Relaxed structures from a DFT study of Ag at the coincidence interface of Cu(111) with Al-terminated wurtzite AlN(0001)

They can include metastable forms and reference structures, such as a clean host or a free molecule. Learned potentials proposed many of the starting structures, and made any amorphous part.

A periodic cell (AgAl36Cu90N36), relaxed in r2SCAN with the first 31 atoms held:
163
Lattice="8.849 2.1896 0 -6.3207 6.5687 0 0 0 24.834" pbc="T T T"
Al -0.415 1.695 21.163
Al 2.532 2.424 21.188
Al 5.483 3.158 21.188
Al -2.521 3.887 21.188
Al 0.422 4.62 21.188
Al 3.372 5.347 21.188
Al -4.635 6.074 21.163
Al -1.684 6.802 21.188
Al 1.267 7.54 21.163
N 2.532 8.752 21.696
N -2.098 2.185 21.773
N 0.848 2.913 21.769
N 1.684 5.836 21.773
N 4.638 6.561 21.769
N -3.369 7.286 21.773
N -0.419 8.024 21.769
N 3.796 3.643 21.854
N -1.261 5.103 21.875
Cu 6.308 2.039 23.657
Cu -1.423 2.164 23.677
Cu 3.806 2.225 23.672
Cu 1.15 2.269 23.657
Cu 2.563 4.343 23.672
Cu 5.019 4.361 23.672
Cu 1.365 6.432 23.677
Cu 3.929 6.621 23.657
Cu -3.725 6.712 23.677
Cu 2.532 8.752 23.653
Cu -0.07 4.348 23.751
Cu -2.51 4.449 23.751
Cu -1.202 6.512 23.751
Cu -0.017 1.449 0.855
Cu 5.044 1.442 0.9
Cu 2.503 1.485 0.881
Cu -1.27 3.617 0.934
Cu 3.798 3.639 0.903
Cu 6.311 3.595 0.881
Cu 1.271 3.658 0.898
Cu -5.041 5.848 0.854
Cu -2.537 5.85 0.934
Cu 0.029 5.83 0.935
Cu 2.579 5.837 0.88
Cu 5.078 5.817 0.897
Cu 1.28 7.999 0.855
Cu 1.268 0.71 2.945
Cu 7.592 2.898 2.945
Cu 2.537 7.282 2.943
Cu -2.525 2.893 2.97
Cu 0.01 2.897 2.963
Cu 2.535 2.902 2.963
Cu 5.062 2.9 2.964
Cu -3.79 5.088 2.962
Cu -1.257 5.091 2.978
Cu 1.28 5.091 2.968
Cu 3.801 5.09 2.961
Cu -2.527 7.287 2.971
Cu 0.007 7.286 2.964
Cu -1.262 2.167 5.019
Cu 1.271 2.162 5.015
Cu 3.801 2.166 5.025
Cu 6.326 2.167 5.019
Cu 2.534 4.348 5.021
Cu -2.524 4.358 5.032
Cu 0.005 4.351 5.031
Cu 5.058 4.357 5.024
Cu -3.785 6.546 5.018
Cu -1.256 6.545 5.034
Cu 1.269 6.539 5.016
Cu 3.796 6.543 5.013
Cu 2.532 8.732 5.004
Cu 0.001 1.427 7.063
Cu 2.538 1.435 7.079
Cu 5.061 1.431 7.093
Cu -1.264 3.622 7.102
Cu 1.269 3.615 7.085
Cu 3.796 3.619 7.084
Cu 6.316 3.624 7.08
Cu -5.048 5.807 7.062
Cu -2.522 5.815 7.1
Cu 0.003 5.802 7.098
Cu 2.539 5.801 7.067
Cu 5.064 5.81 7.088
Cu 1.264 7.989 7.064
Cu 1.278 0.688 9.102
Cu 0.015 2.865 9.129
Cu 2.537 2.89 9.149
Cu 5.049 2.891 9.147
Cu 7.578 2.875 9.098
Cu -3.792 5.064 9.143
Cu 1.288 5.08 9.132
Cu 3.805 5.066 9.136
Cu -0.014 7.259 9.148
Cu 2.531 7.255 9.097
Cu -2.524 2.882 9.164
Cu -1.281 5.084 9.176
Cu -2.532 7.276 9.164
Cu 2.538 8.716 11.116
Cu -1.271 2.084 11.197
Cu 1.31 2.07 11.212
Cu 6.327 2.158 11.193
Cu -3.798 6.498 11.216
Cu 3.768 6.533 11.194
Cu 1.285 6.595 11.202
Cu 3.802 2.154 11.286
Cu -2.596 4.326 11.316
Cu 2.595 4.34 11.259
Cu 5.07 4.338 11.279
Cu -1.299 6.587 11.318
Ag 0.016 4.329 11.383
Al 2.96 0.744 13.589
Al 0.839 2.91 13.636
Al 3.794 3.645 13.578
Al -4.206 4.385 13.591
Al 6.719 4.376 13.593
Al -1.274 5.111 13.646
Al 1.698 5.821 13.606
Al -0.423 8.015 13.595
Al 2.527 8.757 13.611
N 3.382 5.35 14.249
N -4.629 6.089 14.244
N 1.266 7.53 14.245
N -0.437 1.7 14.251
N 2.53 2.435 14.258
N 5.474 3.151 14.251
N -2.532 3.888 14.261
N 0.422 4.62 14.273
N -1.687 6.814 14.264
Al -0.427 1.699 16.159
Al 2.533 2.429 16.159
Al 5.477 3.158 16.152
Al -2.532 3.888 16.162
Al 0.424 4.617 16.171
Al 3.374 5.348 16.152
Al -4.631 6.081 16.152
Al -1.684 6.812 16.164
Al 1.265 7.535 16.154
N 0.845 2.912 16.77
N 3.794 3.646 16.769
N 6.737 4.376 16.771
N -1.265 5.105 16.771
N 1.69 5.832 16.771
N 4.634 6.565 16.77
N -3.368 7.297 16.772
N -0.42 8.026 16.771
N 2.529 8.753 16.759
Al 0.847 2.914 18.672
Al 3.795 3.645 18.664
Al 6.742 4.377 18.671
Al -1.263 5.104 18.667
Al 1.687 5.832 18.671
Al 4.636 6.562 18.671
Al -3.366 7.293 18.671
Al -0.421 8.026 18.671
Al 2.531 8.753 18.663
N -0.421 1.701 19.261
N 2.537 2.43 19.286
N 5.475 3.162 19.287
N -2.524 3.893 19.287
N 0.418 4.617 19.286
N 3.373 5.341 19.286
N -4.63 6.076 19.261
N -1.68 6.802 19.287
N 1.263 7.535 19.261

A periodic cell (AgAl36Cu90N36), relaxed in r2SCAN with the first 31 atoms held:
163
Lattice="8.849 2.1896 0 -6.3207 6.5687 0 0 0 24.834" pbc="T T T"
Al -0.415 1.695 21.163
Al 2.532 2.424 21.188
Al 5.483 3.158 21.188
Al -2.521 3.887 21.188
Al 0.422 4.62 21.188
Al 3.372 5.347 21.188
Al -4.635 6.074 21.163
Al -1.684 6.802 21.188
Al 1.267 7.54 21.163
N 2.532 8.752 21.696
N -2.098 2.185 21.773
N 0.848 2.913 21.769
N 1.684 5.836 21.773
N 4.638 6.561 21.769
N -3.369 7.286 21.773
N -0.419 8.024 21.769
N 3.796 3.643 21.854
N -1.261 5.103 21.875
Cu 6.308 2.039 23.657
Cu -1.423 2.164 23.677
Cu 3.806 2.225 23.672
Cu 1.15 2.269 23.657
Cu 2.563 4.343 23.672
Cu 5.019 4.361 23.672
Cu 1.365 6.432 23.677
Cu 3.929 6.621 23.657
Cu -3.725 6.712 23.677
Cu 2.532 8.752 23.653
Cu -0.07 4.348 23.751
Cu -2.51 4.449 23.751
Cu -1.202 6.512 23.751
Cu -0.013 1.446 0.855
Cu 5.047 1.438 0.9
Cu 2.506 1.481 0.882
Cu -1.267 3.613 0.934
Cu 3.801 3.636 0.903
Cu 6.314 3.591 0.881
Cu 1.274 3.655 0.898
Cu -5.039 5.845 0.855
Cu -2.535 5.846 0.935
Cu 0.032 5.827 0.935
Cu 2.582 5.834 0.88
Cu 5.081 5.814 0.898
Cu 1.283 7.995 0.855
Cu 1.275 0.703 2.947
Cu 7.6 2.89 2.945
Cu 2.543 7.275 2.947
Cu -2.518 2.884 2.968
Cu 0.018 2.89 2.963
Cu 2.542 2.896 2.962
Cu 5.069 2.892 2.962
Cu -3.784 5.08 2.964
Cu -1.251 5.082 2.978
Cu 1.286 5.085 2.97
Cu 3.808 5.083 2.963
Cu -2.521 7.279 2.971
Cu 0.014 7.278 2.965
Cu -1.248 2.155 5.017
Cu 1.283 2.153 5.015
Cu 3.812 2.155 5.021
Cu 6.337 2.155 5.017
Cu -2.515 4.343 5.031
Cu 0.015 4.342 5.03
Cu 2.544 4.34 5.022
Cu 5.07 4.344 5.022
Cu -3.775 6.533 5.019
Cu -1.248 6.532 5.032
Cu 1.278 6.53 5.022
Cu 3.805 6.532 5.02
Cu 2.544 8.723 5.009
Cu 0.022 1.42 7.069
Cu 2.553 1.418 7.075
Cu 5.074 1.415 7.085
Cu -1.25 3.607 7.099
Cu 1.279 3.607 7.083
Cu 3.811 3.605 7.078
Cu 6.339 3.611 7.073
Cu -5.034 5.793 7.074
Cu -2.508 5.787 7.098
Cu 0.014 5.791 7.103
Cu 2.545 5.786 7.08
Cu 5.071 5.789 7.092
Cu 1.28 7.981 7.071
Cu 1.302 0.676 9.113
Cu 0.025 2.877 9.143
Cu 2.541 2.878 9.121
Cu 5.087 2.883 9.12
Cu 7.613 2.878 9.103
Cu 3.804 5.037 9.148
Cu -2.51 7.225 9.137
Cu 2.544 7.236 9.106
Cu 0.006 7.255 9.146
Cu -2.509 2.868 9.159
Cu -3.774 5.032 9.15
Cu -1.246 5.047 9.192
Cu 1.276 5.058 9.157
Cu 2.56 8.693 11.122
Cu -1.228 2.135 11.214
Cu 1.237 2.108 11.197
Cu 6.421 2.156 11.193
Cu -3.806 6.433 11.229
Cu 1.278 6.534 11.201
Cu 3.782 6.502 11.199
Cu -2.507 4.314 11.324
Cu 0.027 4.307 11.319
Cu 2.504 4.368 11.276
Cu 5.106 4.381 11.274
Cu -1.202 6.457 11.291
Ag 3.827 2.119 11.362
Al 2.948 0.74 13.633
Al 8.839 2.192 13.615
Al 0.825 2.924 13.594
Al 3.786 3.661 13.624
Al -4.207 4.39 13.593
Al 6.717 4.383 13.593
Al -1.267 5.108 13.597
Al 1.689 5.821 13.596
Al -0.426 8.017 13.601
N -0.44 1.706 14.246
N 1.261 7.531 14.246
N 2.512 2.443 14.264
N 5.472 3.157 14.257
N -2.533 3.897 14.255
N 0.415 4.622 14.256
N 3.375 5.364 14.258
N -4.641 6.088 14.254
N -1.688 6.809 14.261
Al -0.429 1.704 16.154
Al 2.522 2.434 16.163
Al 5.476 3.161 16.158
Al -2.533 3.893 16.156
Al 0.418 4.618 16.156
Al 3.369 5.355 16.159
Al -4.637 6.081 16.161
Al -1.685 6.81 16.161
Al 1.26 7.536 16.154
N 2.95 0.73 16.769
N 5.897 1.459 16.771
N 8.844 2.188 16.76
N 0.838 2.918 16.773
N 3.79 3.649 16.767
N 6.735 4.381 16.77
N -1.267 5.107 16.771
N 1.682 5.833 16.77
N 4.633 6.567 16.772
Al 0.844 2.917 18.672
Al 3.793 3.647 18.664
Al 6.741 4.379 18.67
Al -1.264 5.105 18.666
Al 1.683 5.833 18.67
Al 4.636 6.563 18.672
Al -3.368 7.295 18.671
Al -0.423 8.027 18.671
Al 2.527 8.755 18.664
N -0.423 1.703 19.262
N 2.535 2.432 19.285
N 5.473 3.163 19.285
N -2.525 3.894 19.288
N 0.416 4.619 19.288
N 3.37 5.342 19.285
N -4.632 6.078 19.26
N -1.683 6.803 19.287
N 1.261 7.535 19.261

A periodic cell (AgAl36Cu90N36), relaxed in r2SCAN with the first 31 atoms held:
163
Lattice="8.849 2.1896 0 -6.3207 6.5687 0 0 0 24.834" pbc="T T T"
Al -0.415 1.695 21.163
Al 2.532 2.424 21.188
Al 5.483 3.158 21.188
Al -2.521 3.887 21.188
Al 0.422 4.62 21.188
Al 3.372 5.347 21.188
Al -4.635 6.074 21.163
Al -1.684 6.802 21.188
Al 1.267 7.54 21.163
N 2.532 8.752 21.696
N -2.098 2.185 21.773
N 0.848 2.913 21.769
N 1.684 5.836 21.773
N 4.638 6.561 21.769
N -3.369 7.286 21.773
N -0.419 8.024 21.769
N 3.796 3.643 21.854
N -1.261 5.103 21.875
Cu 6.308 2.039 23.657
Cu -1.423 2.164 23.677
Cu 3.806 2.225 23.672
Cu 1.15 2.269 23.657
Cu 2.563 4.343 23.672
Cu 5.019 4.361 23.672
Cu 1.365 6.432 23.677
Cu 3.929 6.621 23.657
Cu -3.725 6.712 23.677
Cu 2.532 8.752 23.653
Cu -0.07 4.348 23.751
Cu -2.51 4.449 23.751
Cu -1.202 6.512 23.751
Cu 5.037 1.45 0.898
Cu -0.024 1.458 0.854
Cu 2.496 1.494 0.88
Cu -1.277 3.626 0.935
Cu 3.791 3.648 0.903
Cu 6.304 3.604 0.881
Cu 1.264 3.667 0.898
Cu 0.023 5.839 0.935
Cu 2.572 5.846 0.88
Cu 5.071 5.825 0.898
Cu -5.048 5.856 0.854
Cu -2.545 5.858 0.934
Cu 1.274 8.008 0.855
Cu 1.254 0.727 2.944
Cu 7.58 2.916 2.945
Cu 2.523 7.299 2.944
Cu -2.539 2.91 2.97
Cu -0.003 2.915 2.963
Cu 2.521 2.92 2.961
Cu 5.049 2.917 2.962
Cu -3.804 5.104 2.962
Cu -1.272 5.108 2.979
Cu 1.265 5.109 2.969
Cu 3.787 5.107 2.961
Cu -2.541 7.304 2.969
Cu -0.007 7.303 2.963
Cu -1.281 2.193 5.02
Cu 1.252 2.187 5.013
Cu 3.78 2.192 5.018
Cu 6.307 2.193 5.016
Cu 8.835 2.188 5.004
Cu -2.545 4.382 5.034
Cu -0.017 4.377 5.032
Cu 2.512 4.374 5.019
Cu 5.038 4.381 5.022
Cu -3.803 6.569 5.015
Cu -1.276 6.57 5.032
Cu 1.247 6.565 5.018
Cu 3.774 6.566 5.014
Cu -0.025 1.461 7.065
Cu 2.515 1.464 7.071
Cu 5.03 1.47 7.081
Cu 1.24 3.644 7.082
Cu -1.292 3.655 7.107
Cu 3.767 3.655 7.077
Cu 6.29 3.658 7.078
Cu -5.067 5.84 7.06
Cu -2.54 5.844 7.104
Cu -0.024 5.835 7.101
Cu 2.505 5.833 7.072
Cu 5.033 5.841 7.089
Cu 1.239 8.027 7.064
Cu 1.248 0.734 9.096
Cu -0.024 2.917 9.14
Cu 2.508 2.919 9.133
Cu 5.008 2.94 9.138
Cu 7.544 2.924 9.104
Cu -3.806 5.104 9.14
Cu 1.239 5.09 9.138
Cu 3.756 5.106 9.139
Cu -0.063 7.32 9.122
Cu 2.513 7.304 9.085
Cu -2.566 2.922 9.164
Cu -1.287 5.111 9.207
Cu -2.56 7.307 9.16
Cu -0.009 0.054 11.114
Cu -1.29 2.183 11.2
Cu 1.245 2.171 11.189
Cu 6.254 2.265 11.197
Cu -3.849 6.556 11.21
Cu 3.8 6.573 11.181
Cu 3.759 2.179 11.275
Cu -0.051 4.31 11.306
Cu 2.516 4.324 11.268
Cu -2.563 4.365 11.321
Cu 5.018 4.4 11.28
Cu -1.38 6.572 11.325
Ag 1.208 6.594 11.313
Al 0.841 2.908 13.59
Al 3.803 3.632 13.575
Al -4.193 4.368 13.59
Al 6.73 4.365 13.595
Al -1.256 5.09 13.596
Al -6.307 6.556 13.62
Al -3.348 7.299 13.591
Al -0.411 8.003 13.604
Al 1.708 5.799 13.699
N -0.423 1.691 14.245
N 2.532 2.424 14.247
N -4.616 6.073 14.244
N 5.483 3.139 14.251
N -2.519 3.879 14.256
N 0.421 4.598 14.272
N 3.402 5.333 14.266
N -1.672 6.792 14.256
N 1.278 7.525 14.267
Al 2.536 2.421 16.15
Al -0.417 1.693 16.153
Al 5.484 3.149 16.153
Al -2.522 3.881 16.156
Al 0.423 4.601 16.171
Al 3.389 5.336 16.166
Al -4.622 6.071 16.153
Al -1.676 6.799 16.157
Al 1.271 7.531 16.173
N 0.852 2.903 16.773
N 3.801 3.633 16.771
N 6.745 4.368 16.768
N -1.26 5.096 16.774
N 1.695 5.82 16.767
N -6.31 6.559 16.762
N 4.644 6.557 16.773
N -3.359 7.289 16.767
N -0.417 8.017 16.773
Al 0.851 2.909 18.672
Al 3.799 3.638 18.665
Al 6.746 4.372 18.669
Al -1.26 5.099 18.668
Al 1.69 5.825 18.671
Al -6.313 6.561 18.666
Al 4.642 6.558 18.673
Al -3.362 7.289 18.668
Al -0.419 8.021 18.673
N -0.417 1.698 19.262
N 2.54 2.425 19.287
N 5.479 3.158 19.286
N -2.52 3.887 19.288
N 0.421 4.613 19.286
N 3.376 5.336 19.285
N -4.625 6.072 19.261
N -1.678 6.798 19.288
N 1.267 7.53 19.259

A periodic cell (AgAl36Cu90N36), relaxed in r2SCAN with the first 31 atoms held:
163
Lattice="8.849 2.1896 0 -6.3207 6.5687 0 0 0 24.834" pbc="T T T"
Al -0.415 1.695 21.163
Al 2.532 2.424 21.188
Al 5.483 3.158 21.188
Al -2.521 3.887 21.188
Al 0.422 4.62 21.188
Al 3.372 5.347 21.188
Al -4.635 6.074 21.163
Al -1.684 6.802 21.188
Al 1.267 7.54 21.163
N 2.532 8.752 21.696
N -2.098 2.185 21.773
N 0.848 2.913 21.769
N 1.684 5.836 21.773
N 4.638 6.561 21.769
N -3.369 7.286 21.773
N -0.419 8.024 21.769
N 3.796 3.643 21.854
N -1.261 5.103 21.875
Cu 6.308 2.039 23.657
Cu -1.423 2.164 23.677
Cu 3.806 2.225 23.672
Cu 1.15 2.269 23.657
Cu 2.563 4.343 23.672
Cu 5.019 4.361 23.672
Cu 1.365 6.432 23.677
Cu 3.929 6.621 23.657
Cu -3.725 6.712 23.677
Cu 2.532 8.752 23.653
Cu -0.07 4.348 23.751
Cu -2.51 4.449 23.751
Cu -1.202 6.512 23.751
Cu -0.014 1.438 0.855
Cu 5.046 1.43 0.9
Cu 2.506 1.473 0.882
Cu -1.267 3.605 0.933
Cu 1.274 3.647 0.898
Cu 3.8 3.628 0.902
Cu 6.314 3.583 0.879
Cu -5.039 5.837 0.854
Cu -2.535 5.839 0.935
Cu 0.032 5.819 0.935
Cu 2.581 5.825 0.879
Cu 5.081 5.806 0.896
Cu 1.282 7.987 0.854
Cu 1.272 0.687 2.945
Cu 7.597 2.876 2.944
Cu 2.54 7.26 2.943
Cu -2.52 2.87 2.967
Cu 0.015 2.875 2.962
Cu 2.54 2.879 2.961
Cu 5.067 2.877 2.961
Cu -3.785 5.065 2.962
Cu -1.253 5.067 2.979
Cu 1.284 5.069 2.968
Cu 3.806 5.067 2.958
Cu -2.522 7.263 2.972
Cu 0.011 7.263 2.965
Cu -1.253 2.135 5.017
Cu 1.279 2.128 5.013
Cu 3.808 2.131 5.021
Cu 6.332 2.135 5.018
Cu -2.518 4.324 5.031
Cu 0.012 4.319 5.031
Cu 2.541 4.315 5.016
Cu 5.066 4.323 5.018
Cu -3.778 6.51 5.017
Cu -1.25 6.51 5.035
Cu 1.274 6.507 5.018
Cu 3.8 6.508 5.01
Cu 2.539 8.701 5.004
Cu 0.012 1.391 7.065
Cu 2.548 1.387 7.075
Cu 5.069 1.388 7.09
Cu -1.258 3.584 7.1
Cu 1.278 3.572 7.082
Cu 3.811 3.576 7.072
Cu 6.33 3.583 7.076
Cu -5.042 5.756 7.059
Cu -2.513 5.769 7.107
Cu 0.011 5.759 7.103
Cu 2.539 5.751 7.068
Cu 5.067 5.765 7.082
Cu 1.273 7.951 7.065
Cu 1.288 0.614 9.086
Cu 0.008 2.846 9.13
Cu 2.567 2.841 9.117
Cu 5.072 2.843 9.138
Cu 7.601 2.836 9.101
Cu -3.777 5.003 9.143
Cu 3.805 5.009 9.132
Cu 0 7.213 9.14
Cu 2.534 7.185 9.092
Cu -2.524 2.835 9.154
Cu -1.26 5.029 9.201
Cu 1.274 5.008 9.153
Cu -2.518 7.222 9.171
Cu 2.519 8.593 11.115
Cu -1.29 2.082 11.194
Cu 6.361 2.101 11.183
Cu -3.739 6.381 11.225
Cu 1.264 6.475 11.188
Cu 3.795 6.466 11.19
Ag 1.3 2.047 11.312
Cu 3.89 2.099 11.284
Cu -2.513 4.255 11.331
Cu -0.007 4.326 11.312
Cu 2.561 4.329 11.262
Cu 5.07 4.293 11.271
Cu -1.243 6.49 11.31
Al -0.007 0.014 13.617
Al 2.959 0.755 13.6
Al 5.892 1.459 13.593
Al 3.792 3.659 13.577
Al -4.206 4.402 13.591
Al 6.716 4.394 13.592
Al -1.267 5.119 13.596
Al 1.693 5.834 13.593
Al 0.828 2.941 13.687
N 5.472 3.166 14.249
N 3.379 5.365 14.244
N -4.633 6.104 14.246
N 1.262 7.543 14.242
N -0.445 1.714 14.261
N 2.53 2.45 14.268
N -2.531 3.907 14.254
N 0.415 4.644 14.27
N -1.687 6.818 14.256
Al 5.475 3.168 16.15
Al 3.372 5.358 16.148
Al -0.432 1.707 16.167
Al 2.534 2.439 16.166
Al -2.531 3.9 16.155
Al 0.419 4.633 16.169
Al -4.633 6.09 16.154
Al -1.684 6.817 16.156
Al 1.262 7.543 16.151
N -0.001 0.003 16.76
N 2.953 0.735 16.771
N 5.898 1.466 16.767
N 0.842 2.925 16.767
N 3.794 3.658 16.77
N -4.215 4.384 16.767
N 6.733 4.387 16.772
N -1.268 5.114 16.773
N 1.688 5.842 16.769
Al 5.899 1.462 18.669
Al -2.109 2.193 18.671
Al 0.846 2.921 18.671
Al 3.795 3.651 18.664
Al -1.265 5.109 18.667
Al 1.686 5.838 18.67
Al -6.32 6.567 18.665
Al 4.636 6.566 18.669
Al -3.366 7.297 18.671
N -0.421 1.706 19.259
N 2.536 2.435 19.284
N 5.474 3.166 19.286
N -2.525 3.898 19.288
N 0.417 4.623 19.286
N 3.372 5.346 19.286
N -4.63 6.08 19.26
N -1.681 6.807 19.288
N 1.262 7.539 19.261

A periodic cell (AgAl36Cu90N36), relaxed in r2SCAN with the first 31 atoms held:
163
Lattice="8.849 2.1896 0 -6.3207 6.5687 0 0 0 24.834" pbc="T T T"
Al -0.415 1.695 21.163
Al 2.532 2.424 21.188
Al 5.483 3.158 21.188
Al -2.521 3.887 21.188
Al 0.422 4.62 21.188
Al 3.372 5.347 21.188
Al -4.635 6.074 21.163
Al -1.684 6.802 21.188
Al 1.267 7.54 21.163
N 2.532 8.752 21.696
N -2.098 2.185 21.773
N 0.848 2.913 21.769
N 1.684 5.836 21.773
N 4.638 6.561 21.769
N -3.369 7.286 21.773
N -0.419 8.024 21.769
N 3.796 3.643 21.854
N -1.261 5.103 21.875
Cu 6.308 2.039 23.657
Cu -1.423 2.164 23.677
Cu 3.806 2.225 23.672
Cu 1.15 2.269 23.657
Cu 2.563 4.343 23.672
Cu 5.019 4.361 23.672
Cu 1.365 6.432 23.677
Cu 3.929 6.621 23.657
Cu -3.725 6.712 23.677
Cu 2.532 8.752 23.653
Cu -0.07 4.348 23.751
Cu -2.51 4.449 23.751
Cu -1.202 6.512 23.751
Cu 5.041 1.442 0.898
Cu -0.019 1.45 0.854
Cu 2.5 1.486 0.88
Cu -1.272 3.618 0.934
Cu 3.795 3.64 0.902
Cu 6.308 3.596 0.88
Cu 1.269 3.66 0.898
Cu -5.044 5.849 0.854
Cu 0.026 5.831 0.935
Cu 2.576 5.838 0.879
Cu 5.075 5.818 0.896
Cu -2.54 5.85 0.934
Cu 1.278 8 0.854
Cu 1.263 0.712 2.944
Cu 7.588 2.901 2.943
Cu 2.53 7.285 2.943
Cu -2.53 2.895 2.967
Cu 0.006 2.9 2.963
Cu 2.529 2.905 2.96
Cu 5.057 2.903 2.959
Cu -3.796 5.089 2.962
Cu -1.263 5.092 2.98
Cu 1.273 5.095 2.968
Cu 3.795 5.093 2.958
Cu -2.532 7.288 2.97
Cu 0 7.288 2.963
Cu -1.267 2.173 5.017
Cu 1.266 2.164 5.012
Cu 3.794 2.169 5.016
Cu 6.318 2.173 5.013
Cu -2.533 4.36 5.033
Cu -0.004 4.355 5.033
Cu 2.524 4.352 5.015
Cu 5.05 4.361 5.016
Cu -3.791 6.546 5.018
Cu -1.265 6.547 5.034
Cu 1.257 6.544 5.017
Cu 3.784 6.546 5.012
Cu 2.525 8.737 5.003
Cu -0.008 1.438 7.064
Cu 2.537 1.436 7.069
Cu 5.055 1.437 7.083
Cu -1.276 3.629 7.107
Cu 1.258 3.616 7.082
Cu 3.785 3.624 7.069
Cu 6.303 3.636 7.066
Cu -5.059 5.811 7.064
Cu -2.527 5.813 7.109
Cu -0.009 5.805 7.105
Cu 2.517 5.798 7.065
Cu 5.044 5.817 7.084
Cu 1.254 8 7.061
Cu 1.282 0.71 9.084
Cu -0.006 2.892 9.143
Cu 2.533 2.892 9.131
Cu 5.033 2.9 9.128
Cu 7.549 2.907 9.081
Cu -3.803 5.072 9.146
Cu 3.776 5.061 9.129
Cu 2.513 7.234 9.079
Cu -0.017 7.268 9.141
Cu -2.556 2.899 9.153
Cu -1.275 5.078 9.214
Cu 1.253 5.057 9.15
Cu -2.523 7.277 9.157
Cu -1.297 2.205 11.193
Cu 1.287 2.191 11.187
Cu 6.25 2.163 11.178
Cu -3.747 6.52 11.204
Cu 1.211 6.482 11.191
Cu 3.797 6.475 11.186
Ag 2.513 8.715 11.235
Cu 3.777 2.154 11.277
Cu -2.549 4.342 11.328
Cu -0.011 4.331 11.322
Cu 2.515 4.341 11.273
Cu 5.044 4.34 11.27
Cu -1.271 6.54 11.325
Al 2.967 0.74 13.592
Al 0.836 2.921 13.593
Al 3.795 3.644 13.575
Al -4.2 4.384 13.594
Al 6.725 4.379 13.593
Al -1.261 5.103 13.6
Al 1.695 5.815 13.592
Al -0.419 8.01 13.594
Al -6.317 6.566 13.761
N 2.526 2.433 14.248
N 5.479 3.15 14.246
N 3.382 5.351 14.246
N -0.433 1.717 14.27
N -2.526 3.891 14.257
N 0.423 4.616 14.257
N -4.61 6.083 14.271
N -1.68 6.805 14.257
N 1.26 7.517 14.269
Al 5.479 3.157 16.15
Al 3.376 5.346 16.15
Al -0.425 1.712 16.175
Al 2.532 2.429 16.151
Al -2.527 3.889 16.157
Al 0.424 4.615 16.156
Al -4.617 6.077 16.176
Al -1.68 6.808 16.157
Al 1.259 7.525 16.174
N 0.851 2.917 16.775
N 3.796 3.645 16.764
N 6.736 4.377 16.774
N -1.261 5.104 16.77
N 1.691 5.824 16.774
N 4.638 6.559 16.775
N -3.36 7.3 16.775
N -0.423 8.026 16.774
N 2.531 8.754 16.753
Al 0.85 2.917 18.674
Al 3.796 3.644 18.661
Al 6.741 4.377 18.673
Al -1.261 5.104 18.666
Al 1.688 5.828 18.673
Al 4.639 6.559 18.674
Al -3.362 7.295 18.673
Al -0.422 8.025 18.674
Al 2.531 8.753 18.665
N -0.419 1.702 19.259
N 2.539 2.431 19.287
N 5.475 3.162 19.287
N -2.522 3.893 19.289
N 0.418 4.617 19.289
N 3.374 5.339 19.287
N -4.628 6.076 19.259
N -1.679 6.801 19.289
N 1.264 7.534 19.259
